Relaxed surfaces of V3B8 (C2/m)

Miller indices refer to the conventional cell with roughly a = 7.7 Å, b = 3.0 Å, c = 7.5 Å, beta = 91.1°. A slab's termination, or an adsorbate's site, needn't be the most stable one. Unless it was free, the lattice is the bulk crystal's, which may come from another functional.

A (11-2) slab (40 B and 15 V atoms), relaxed in r2SCAN:
55
Lattice="4.1049 0 0 1.7906 9.2925 0 0 0 24.8983" pbc="T T F"
B 2.857 5.649 7.495
B 3.89 8.529 7.542
V 4.935 6.601 7.641
B 1.639 4.55 7.664
B 2.813 7.325 7.751
B 3.09 1.993 7.973
V 5.848 9.245 8.096
B 1.991 0.774 8.182
B 4.204 4.806 8.379
V 0.938 2.681 8.483
B 2.939 3.597 8.607
B 1.875 7.246 9.483
B 4.645 6.084 9.713
B 1.014 0.859 9.757
V 3.889 8.222 9.792
V 3.032 1.607 10.241
B 1.988 3.664 10.167
B 1.781 8.854 10.252
B 0.973 2.354 10.632
V 3.991 4.304 10.684
B 3.169 6.445 10.681
B 1.873 5.26 10.913
B 4.938 8.852 11.752
B 3.604 7.693 11.937
V 1.034 0.534 11.991
B 4.047 2.479 12.023
V 1.976 3.231 12.449
B 5.022 5.288 12.405
B 3.036 1.174 12.493
B 4.011 3.983 12.875
V 2.919 5.929 12.907
B 2.139 8.063 12.961
B 4.91 6.903 13.146
B 2.08 1.202 13.985
B 0.784 0.018 14.217
V 4.067 2.159 14.215
B 2.979 4.109 14.266
B 3.962 6.901 14.646
B 1.964 2.799 14.731
V 5.025 4.856 14.657
B 2.938 5.603 15.141
V 1.854 7.533 15.107
B 3.413 0.378 15.185
B 3.868 8.509 15.415
B 1.013 2.865 16.292
V 3.014 3.782 16.416
B 3.853 1.656 16.519
B 1.962 5.689 16.716
V 4 6.51 16.802
B 0.863 4.47 16.925
B 2.93 8.43 17.148
B 2.313 1.913 17.234
V 4.913 9.154 17.258
B 1.095 0.814 17.403
B 1.853 7.226 17.356

A (001) slab (16 B and 6 V atoms), relaxed in r2SCAN with the first 9 atoms held:
22
Lattice="2.9561 0 0 -1.478 3.8296 0 0 0 28.5713" pbc="T T F"
B 0 2.183 11.553
B 0 3.271 12.882
V 1.478 1.587 13.121
B 1.478 3.718 13.76
B 0 1.309 14.811
B 1.478 2.322 15.109
B 1.478 3.742 16.159
V 0 2.043 16.799
B 1.478 0.36 17.037
B 0 1.485 7.376
B 1.478 2.392 7.589
B 0 0.104 8.503
V 0 2.256 9.301
B 1.478 0.555 9.497
B 1.478 1.642 10.833
V 0 0.011 11.213
B 1.478 1.442 18.381
V 1.478 3.634 18.698
B 0 1.993 19.09
V 1.478 1.364 20.58
B 0 3.001 20.615
B 1.478 3.619 20.998

A (11-3) slab (48 B and 18 V atoms), relaxed in r2SCAN:
66
Lattice="4.1049 0 0 0.7263 11.1348 0 0 0 24.846" pbc="T T F"
B 2.008 3.998 7.36
B 1.028 1.167 7.484
B 3.526 6.729 7.551
V 4.006 4.73 7.725
B 0.944 2.797 7.777
B 2.031 5.601 7.844
V 2.999 1.979 7.898
B 4.061 0.023 7.97
V 2.791 10.475 7.961
B 3.515 8.335 8.111
B 0.709 9.447 8.085
B 0.864 6.131 9.014
B 2.094 8.868 9.071
B 4.065 3.223 9.325
B 3.134 0.316 9.634
V 1.989 4.06 9.643
V 2.883 6.79 9.558
B 0.795 7.82 9.596
V 1.041 1.328 9.743
B 4.037 4.863 9.895
B 3.034 2.053 10.075
B 2.524 10.357 10.087
B 3.95 8.103 11.032
B 1.044 10.919 10.984
B 2.98 5.267 11.212
V 1.85 8.824 11.411
B 2.088 2.338 11.546
V 0.909 6.079 11.519
B 3.844 9.815 11.468
V 4.08 3.355 11.579
B 2.942 6.91 11.758
B 1.977 4.074 11.938
B 0.749 1.254 11.954
B 3.389 1.831 12.892
B 2.887 10.146 12.908
B 1.922 7.31 13.088
B 2.049 0.747 13.3
V 3.955 8.141 13.327
V 0.784 10.865 13.267
B 1.02 4.405 13.378
V 3.014 5.396 13.436
B 1.884 8.953 13.634
B 0.914 6.117 13.814
B 3.82 3.301 13.862
B 1.104 1.032 14.771
B 2.34 3.863 14.759
B 0.827 9.356 14.951
V 3.097 1.757 15.103
B 1.004 2.769 15.212
B 4.069 6.4 15.25
V 2.875 10.16 15.203
V 1.981 7.429 15.288
B 0.799 10.997 15.521
B 2.77 5.351 15.775
B 4 8.088 15.832
B 1.349 5.885 16.735
B 4.156 4.773 16.761
V 1.139 1.105 16.948
B 4.182 3.062 16.876
V 2.074 3.744 16.885
B 2.834 8.619 17.002
B 3.194 0.288 17.069
V 0.858 9.49 17.121
B 1.338 7.49 17.295
B 3.11 1.918 17.362
B 2.857 10.221 17.486

A (100) slab (24 B and 9 V atoms), relaxed in r2SCAN with the first 11 atoms held:
33
Lattice="2.9561 0 0 0 7.5335 0 0 0 25.1548" pbc="T T F"
B 1.478 3.852 11.108
B 0 0.301 11.341
V 0 5.549 11.342
V 1.478 1.884 11.895
B 1.478 7.132 11.896
B 0 3.581 12.129
B 1.478 5.831 13.019
V 0 0 13.533
B 0 4.965 13.489
B 0 2.568 13.576
B 1.478 1.702 14.047
B 1.478 0.191 7.504
B 0 3.884 7.522
V 1.478 5.463 7.607
B 0 7.05 7.782
B 1.478 3.271 7.909
V 0 1.715 8.094
B 0 5.708 9.151
B 1.478 2.406 9.709
B 1.478 5.012 9.744
V 1.478 7.429 9.727
B 0 1.584 10.191
B 0 3.966 14.958
V 1.478 5.669 15.137
B 1.478 0.383 15.188
V 0 1.968 15.699
B 0 7.221 15.779
B 1.478 3.748 16.096
B 0 5.969 17.057
B 1.478 5.175 17.213
V 1.478 0.177 17.349
B 1.478 2.509 17.358
B 0 1.744 17.812
